Relaxed structures: F-43m GaSb(110) on P-3m1 BaMg2Bi2(0001)

4 cells of GaSb(110) on 5 of BaMg2Bi2(0001), with [1-10] along [1-100]; the film is strained by −0.6% and −2.6% in the plane and +0.8% along its normal. The learned potential PET-MAD placed the film on the substrate, for up to three pairs of terminations. DFT then relaxed up to 6 Å on each side of the interface, with the rest of the substrate held and the rest of the film rigid, and the same atoms of each slab alone.

The interface (15 Ba, 30 Bi, 44 Ga, 30 Mg and 44 Sb atoms), relaxed in r2SCAN+rVV10:
163
Lattice="0 8.4186 0 -12.1512 -4.2093 0 0 0 60.48" pbc="T T F"
Mg -9.724 -2.804 6.807
Mg -7.294 1.406 6.807
Mg -2.433 1.406 6.807
Mg -4.864 5.615 6.807
Mg -0.003 5.615 6.807
Bi -7.291 -1.402 7.359
Bi -9.722 2.807 7.359
Bi -4.861 2.807 7.359
Bi -0.001 2.807 7.359
Bi -2.431 7.017 7.359
Ba -12.149 -4.205 9.66
Ba -9.718 0.004 9.66
Ba -4.858 0.004 9.66
Ba -7.288 4.213 9.66
Ba -2.428 4.213 9.66
Bi -9.721 -2.806 11.863
Bi -7.291 1.403 11.863
Bi -2.43 1.403 11.863
Bi -4.861 5.612 11.863
Bi 0 5.612 11.863
Mg -7.291 -1.403 12.794
Mg -9.721 2.806 12.794
Mg -4.861 2.806 12.794
Mg 0 2.806 12.794
Mg -2.43 7.016 12.794
Mg -9.721 -2.806 14.809
Mg -7.291 1.403 14.809
Mg -2.43 1.403 14.809
Mg -4.861 5.612 14.809
Mg 0 5.612 14.809
Bi -7.291 -1.403 15.741
Bi -9.721 2.806 15.741
Bi -4.861 2.806 15.741
Bi 0 2.806 15.741
Bi -2.43 7.016 15.741
Ba -9.721 0 17.926
Ba -4.861 0 17.926
Ba 0 0 17.926
Ba -7.291 4.209 17.926
Ba -2.43 4.209 17.926
Bi -9.721 -2.806 20.111
Bi -7.291 1.403 20.111
Bi -2.43 1.403 20.111
Bi -4.861 5.612 20.111
Bi 0 5.612 20.111
Mg -7.291 -1.403 21.042
Mg -9.721 2.806 21.042
Mg -4.861 2.806 21.042
Mg 0 2.806 21.042
Mg -2.43 7.016 21.042
Mg -9.721 -2.806 23.057
Mg -7.291 1.403 23.057
Mg -2.43 1.403 23.057
Mg -4.861 5.612 23.057
Mg 0 5.612 23.057
Bi -7.291 -1.403 23.989
Bi -9.721 2.806 23.989
Bi -4.861 2.806 23.989
Bi 0 2.806 23.989
Bi -2.43 7.016 23.989
Ba -9.716 -0.064 26.11
Ba -12.137 -4.154 26.193
Ba -4.815 -0.014 26.162
Ba -2.442 4.22 26.211
Ba -7.266 4.262 26.177
Bi -7.306 1.401 27.962
Bi -12.025 1.401 28.097
Bi -2.667 1.49 28.537
Bi -9.732 -2.78 28.754
Bi -4.635 5.578 28.871
Mg -2.138 7.082 29.003
Mg -7.086 -1.234 29.09
Mg -9.644 2.702 29.082
Mg -0.092 2.948 29.246
Mg -5.257 2.767 29.431
Sb -7.397 3.449 31.478
Ga -3.122 5.648 31.528
Ga -9.073 -2.884 31.552
Ga -2.77 1.39 31.592
Sb -1.412 3.601 31.625
Sb -1.325 7.652 31.619
Sb -7.521 -0.78 31.748
Ga -8.836 1.382 32.12
Sb -10.665 -2.9 33.712
Sb -4.529 1.364 33.681
Ga -6.156 3.41 33.839
Ga -0.047 3.449 33.839
Sb -4.573 5.51 33.75
Ga -6.039 -0.758 33.9
Sb -10.666 1.363 33.936
Ga -0.092 7.647 33.915
Ga -9.19 -2.858 35.941
Ga -3.115 1.364 35.945
Sb -7.592 -0.775 36.015
Sb -1.52 3.436 36.013
Sb -7.606 3.472 36.018
Ga -3.09 5.526 35.967
Sb -1.583 7.664 36.045
Ga -9.102 1.347 36.057
Sb -10.642 -2.868 38.178
Ga -6.115 -0.762 38.178
Sb -10.642 1.342 38.178
Sb -4.566 1.342 38.178
Ga -6.115 3.447 38.178
Ga -0.04 3.447 38.178
Sb -4.566 5.551 38.178
Ga -0.04 7.657 38.178
Ga -9.153 -2.866 40.356
Sb -7.604 -0.763 40.356
Ga -9.153 1.343 40.356
Ga -3.077 1.343 40.356
Sb -7.604 3.446 40.356
Sb -1.528 3.446 40.356
Ga -3.077 5.552 40.356
Sb -1.528 7.656 40.356
Sb -10.642 -2.868 42.534
Ga -6.115 -0.762 42.534
Sb -10.642 1.342 42.534
Sb -4.566 1.342 42.534
Ga -6.115 3.447 42.534
Ga -0.04 3.447 42.534
Sb -4.566 5.551 42.534
Ga -0.04 7.657 42.534
Ga -9.153 -2.866 44.712
Sb -7.604 -0.763 44.712
Ga -9.153 1.343 44.712
Ga -3.077 1.343 44.712
Sb -7.604 3.446 44.712
Sb -1.528 3.446 44.712
Ga -3.077 5.552 44.712
Sb -1.528 7.656 44.712
Sb -10.642 -2.868 46.89
Ga -6.115 -0.762 46.891
Sb -10.642 1.342 46.89
Sb -4.566 1.342 46.89
Ga -6.115 3.447 46.891
Ga -0.04 3.447 46.891
Sb -4.566 5.551 46.89
Ga -0.04 7.657 46.891
Ga -9.139 -2.861 49.049
Ga -9.139 1.348 49.049
Ga -3.064 1.348 49.049
Ga -3.064 5.557 49.049
Sb -7.58 -0.757 49.09
Sb -7.58 3.452 49.09
Sb -1.504 3.452 49.09
Sb -1.504 7.662 49.09
Sb -10.657 -2.856 51.202
Sb -10.657 1.353 51.202
Sb -4.582 1.353 51.202
Sb -4.582 5.562 51.202
Ga -6.149 -0.75 51.347
Ga -6.149 3.459 51.347
Ga -0.073 3.459 51.347
Ga -0.073 7.669 51.347
Ga -8.69 -2.861 52.91
Ga -8.69 1.348 52.91
Ga -2.614 1.348 52.91
Ga -2.614 5.557 52.91
Sb -7.388 -0.757 53.709
Sb -7.388 3.453 53.709
Sb -1.313 3.453 53.709
Sb -1.313 7.662 53.709

The strained slab of F-43m GaSb(110) alone (44 Ga and 44 Sb atoms), relaxed in r2SCAN+rVV10:
88
Lattice="0 8.4186 0 -12.1512 -4.2093 0 0 0 35.84" pbc="T T F"
Sb -7.302 -0.74 6.736
Sb -7.302 3.469 6.736
Sb -1.227 3.469 6.736
Sb -1.227 7.679 6.736
Ga -8.611 -2.845 7.531
Ga -8.611 1.365 7.531
Ga -2.535 1.365 7.531
Ga -2.535 5.574 7.531
Ga -12.148 -0.738 9.108
Ga -6.073 -0.738 9.108
Ga -12.148 3.471 9.108
Ga -6.073 3.471 9.108
Sb -10.578 -2.843 9.244
Sb -10.579 1.367 9.244
Sb -4.503 1.367 9.244
Sb -4.503 5.576 9.244
Ga -9.06 -2.845 11.41
Sb -7.503 -0.74 11.358
Ga -9.06 1.365 11.41
Ga -2.985 1.365 11.41
Sb -7.503 3.469 11.358
Sb -1.427 3.469 11.358
Ga -2.985 5.574 11.41
Sb -1.427 7.679 11.358
Sb -10.563 -2.849 13.564
Ga -12.112 -0.743 13.564
Ga -6.037 -0.743 13.564
Sb -10.563 1.361 13.564
Sb -4.488 1.361 13.564
Ga -12.112 3.466 13.564
Ga -6.037 3.466 13.564
Sb -4.488 5.57 13.564
Ga -9.075 -2.847 15.742
Sb -7.525 -0.744 15.742
Ga -9.075 1.362 15.742
Ga -2.999 1.362 15.742
Sb -7.525 3.465 15.742
Sb -1.45 3.466 15.742
Ga -2.999 5.571 15.742
Sb -1.45 7.675 15.742
Sb -10.563 -2.849 17.92
Ga -12.112 -0.743 17.921
Ga -6.037 -0.743 17.921
Sb -10.563 1.361 17.92
Sb -4.488 1.361 17.92
Ga -12.112 3.466 17.921
Ga -6.037 3.466 17.921
Sb -4.488 5.57 17.92
Ga -9.075 -2.847 20.099
Sb -7.525 -0.744 20.099
Ga -9.075 1.362 20.099
Ga -2.999 1.362 20.099
Sb -7.525 3.465 20.099
Sb -1.45 3.466 20.099
Ga -2.999 5.571 20.099
Sb -1.45 7.675 20.099
Sb -10.563 -2.849 22.277
Ga -12.112 -0.743 22.277
Ga -6.037 -0.743 22.277
Sb -10.563 1.361 22.277
Sb -4.488 1.361 22.277
Ga -12.112 3.466 22.277
Ga -6.037 3.466 22.277
Sb -4.488 5.57 22.277
Ga -9.061 -2.842 24.436
Ga -9.061 1.367 24.436
Ga -2.985 1.367 24.436
Ga -2.985 5.576 24.436
Sb -7.501 -0.738 24.476
Sb -7.501 3.471 24.476
Sb -1.426 3.471 24.476
Sb -1.426 7.681 24.476
Sb -10.579 -2.837 26.589
Sb -10.579 1.372 26.589
Sb -4.503 1.372 26.589
Sb -4.503 5.582 26.589
Ga -12.146 -0.731 26.733
Ga -6.07 -0.731 26.733
Ga -12.146 3.478 26.733
Ga -6.07 3.478 26.733
Ga -8.611 -2.842 28.296
Ga -8.611 1.367 28.296
Ga -2.536 1.367 28.296
Ga -2.536 5.576 28.296
Sb -7.31 -0.738 29.095
Sb -7.31 3.472 29.095
Sb -1.234 3.472 29.095
Sb -1.234 7.681 29.095
